Relaxed structures from a DFT study of the reaction Ir(cyclo[CCH2CH2CHCHCH2CH2CH])* → Ir* + cyclo[CCH2CH2CHCHCH2CH2CH]* on Ir(111) precovered with 3.9 C per nm²

They can include metastable forms and reference structures, such as a clean host or a free molecule. Learned potentials proposed many of the starting structures, and made any amorphous part.

A slab (C4Ir96), relaxed in rev-vdW-DF2 with the first 64 atoms held:
100
Lattice="10.9144 0 0 -5.4572 9.4522 0 0 0 30" pbc="T T F"
Ir 1.364 0.788 6
Ir 4.093 0.788 6
Ir 6.822 0.788 6
Ir 9.55 0.788 6
Ir 0 3.151 6
Ir 2.729 3.151 6
Ir 5.457 3.151 6
Ir 8.186 3.151 6
Ir -1.364 5.514 6
Ir 1.364 5.514 6
Ir 4.093 5.514 6
Ir 6.822 5.514 6
Ir -2.729 7.877 6
Ir 0 7.877 6
Ir 2.729 7.877 6
Ir 5.457 7.877 6
Ir 0 0 8.228
Ir 2.729 0 8.228
Ir 5.457 0 8.228
Ir 8.186 0 8.228
Ir -1.364 2.363 8.228
Ir 1.364 2.363 8.228
Ir 4.093 2.363 8.228
Ir 6.822 2.363 8.228
Ir -2.729 4.726 8.228
Ir 0 4.726 8.228
Ir 2.729 4.726 8.228
Ir 5.457 4.726 8.228
Ir -4.093 7.089 8.228
Ir -1.364 7.089 8.228
Ir 1.364 7.089 8.228
Ir 4.093 7.089 8.228
Ir 0 1.575 10.456
Ir 2.729 1.575 10.456
Ir 5.457 1.575 10.456
Ir 8.186 1.575 10.456
Ir -1.364 3.938 10.456
Ir 1.364 3.938 10.456
Ir 4.093 3.938 10.456
Ir 6.822 3.938 10.456
Ir -2.729 6.301 10.456
Ir 0 6.301 10.456
Ir 2.729 6.301 10.456
Ir 5.457 6.301 10.456
Ir -4.093 8.665 10.456
Ir -1.364 8.665 10.456
Ir 1.364 8.665 10.456
Ir 4.093 8.665 10.456
Ir 1.364 0.788 12.684
Ir 4.093 0.788 12.684
Ir 6.822 0.788 12.684
Ir 9.55 0.788 12.684
Ir 0 3.151 12.684
Ir 2.729 3.151 12.684
Ir 5.457 3.151 12.684
Ir 8.186 3.151 12.684
Ir -1.364 5.514 12.684
Ir 1.364 5.514 12.684
Ir 4.093 5.514 12.684
Ir 6.822 5.514 12.684
Ir -2.729 7.877 12.684
Ir 0 7.877 12.684
Ir 2.729 7.877 12.684
Ir 5.457 7.877 12.684
Ir -0.006 0.009 14.918
Ir 8.192 0.008 14.88
Ir 4.095 2.342 14.895
Ir 1.363 2.352 14.904
Ir 6.84 2.351 14.916
Ir 9.545 2.353 14.877
Ir -2.717 4.723 14.904
Ir -0.002 4.72 14.913
Ir 2.732 4.724 14.874
Ir 5.465 4.733 14.888
Ir -4.066 7.105 14.914
Ir -1.361 7.096 14.876
Ir 1.369 7.102 14.907
Ir 4.097 7.101 14.897
Ir -2.725 9.442 14.877
Ir -0.006 9.445 14.933
Ir 0.055 1.578 17.133
Ir 5.459 1.612 17.072
Ir 4.114 3.934 17.081
Ir -1.345 3.99 17.131
Ir 1.443 3.959 17.079
Ir 6.772 3.951 17.075
Ir 2.766 6.235 17.072
Ir 5.465 6.283 17.104
Ir 1.335 8.616 17.136
Ir 2.744 1.66 17.159
Ir -2.789 6.232 17.161
Ir 0.102 6.243 17.156
Ir -4.155 8.642 17.161
Ir 4.137 8.576 17.161
Ir 8.138 1.595 17.264
Ir -1.342 8.668 17.251
C 2.628 0.082 18.249
C -1.258 2.433 18.239
C -1.339 6.925 18.226
C 2.724 9.313 18.246
